Relaxed point defects in Ti3Ge2 (P4/mbm)

Each is one defect in a periodic cell, named by the atoms that it adds and removes. Nearby atoms may have rearranged, and its site needn't be the most stable one. Unless it was free, the lattice is the bulk crystal's, which may come from another functional.

One Ti vacancy (Ge24Ti35), relaxed in PBEsol:
59
Lattice="6.7362 6.7362 0 -6.7362 6.7362 0 0 0 10.3372" pbc="T T T"
Ge 0.912 2.501 0.04
Ge -0.867 4.28 0.04
Ge 2.386 5.754 0.183
Ti -1.176 2.192 1.723
Ti -2.261 5.595 1.723
Ti 4.554 5.624 1.723
Ti -4.509 7.843 1.723
Ti 2.256 7.922 1.723
Ti -1.145 8.96 1.723
Ti 1.142 11.246 1.723
Ge 2.386 5.754 3.263
Ti 0 0.01 3.448
Ge 0.912 2.501 3.406
Ti -3.358 3.368 3.448
Ge -0.867 4.28 3.406
Ge 0.9 9.213 3.449
Ge -0.892 11.004 3.449
Ge -4.269 5.835 3.459
Ti -0.008 6.758 3.464
Ge -2.475 7.63 3.451
Ge 4.243 7.611 3.473
Ti -3.346 10.096 3.464
Ti -1.12 2.248 5.149
Ti 1.155 4.523 5.15
Ti -2.222 5.585 5.16
Ti 4.488 5.592 5.159
Ti -4.519 7.882 5.16
Ti 2.224 7.856 5.159
Ti -1.137 8.967 5.177
Ti 1.137 11.241 5.17
Ti 0.001 0.006 6.891
Ge 0.907 2.487 6.891
Ti -3.362 3.369 6.891
Ge -0.881 4.275 6.891
Ge -4.263 5.841 6.891
Ge 2.473 5.841 6.891
Ti 0.003 6.742 6.891
Ge -2.477 7.627 6.891
Ge 4.276 7.644 6.891
Ge 0.911 9.208 6.891
Ti -3.362 10.107 6.891
Ge -0.897 11.016 6.891
Ti -1.12 2.248 8.634
Ti 1.155 4.523 8.633
Ti -2.222 5.585 8.623
Ti 4.488 5.592 8.624
Ti -4.519 7.882 8.623
Ti 2.224 7.856 8.624
Ti -1.137 8.967 8.606
Ti 1.137 11.241 8.613
Ti 0 0.01 10.335
Ti -3.358 3.368 10.335
Ge -4.269 5.835 10.324
Ti -0.008 6.758 10.319
Ge -2.475 7.63 10.332
Ge 4.243 7.611 10.31
Ge 0.9 9.213 10.334
Ti -3.346 10.096 10.319
Ge -0.892 11.004 10.334

One Ge vacancy (Ge23Ti36), relaxed in PBEsol:
59
Lattice="6.7362 6.7362 0 -6.7362 6.7362 0 0 0 10.3372" pbc="T T T"
Ti 0 0.001 0
Ge 0.893 2.478 0
Ti -3.367 3.368 0
Ti 3.336 3.383 0
Ge -0.89 4.261 0
Ge -4.264 5.84 0
Ti 0.015 6.704 0
Ge -2.459 7.645 0
Ge 4.192 7.56 0
Ge 0.893 9.184 0
Ge -0.921 10.998 0
Ti -1.144 2.224 1.701
Ti 1.144 4.512 1.701
Ti -2.226 5.602 1.716
Ti 4.511 5.616 1.718
Ti -4.502 7.878 1.716
Ti 2.248 7.88 1.718
Ti -1.137 8.967 1.724
Ti 1.131 11.235 1.71
Ti -0.002 0.002 3.428
Ge 0.899 2.478 3.436
Ti -3.366 3.366 3.428
Ti 3.364 3.373 3.429
Ge -0.89 4.267 3.436
Ge -4.267 5.838 3.442
Ge 2.473 5.841 3.408
Ti 0.005 6.732 3.429
Ge -2.468 7.636 3.448
Ge 4.273 7.642 3.446
Ge 0.902 9.202 3.442
Ge -0.902 11.006 3.442
Ti -1.131 2.237 5.169
Ti 1.151 4.52 5.169
Ti -2.226 5.597 5.169
Ti 4.503 5.604 5.169
Ti -4.508 7.878 5.169
Ti 2.236 7.871 5.169
Ti -1.133 8.971 5.169
Ti 1.135 11.24 5.169
Ti -0.002 0.002 6.91
Ge 0.899 2.478 6.901
Ti -3.366 3.366 6.91
Ti 3.364 3.373 6.908
Ge -0.89 4.267 6.901
Ge -4.267 5.838 6.895
Ge 2.473 5.841 6.93
Ti 0.005 6.732 6.908
Ge -2.468 7.636 6.89
Ge 4.273 7.642 6.891
Ge 0.902 9.202 6.895
Ge -0.902 11.006 6.895
Ti -1.144 2.224 8.637
Ti 1.144 4.512 8.636
Ti -2.226 5.602 8.621
Ti 4.511 5.616 8.619
Ti -4.502 7.878 8.621
Ti 2.248 7.88 8.619
Ti -1.137 8.967 8.613
Ti 1.131 11.235 8.627
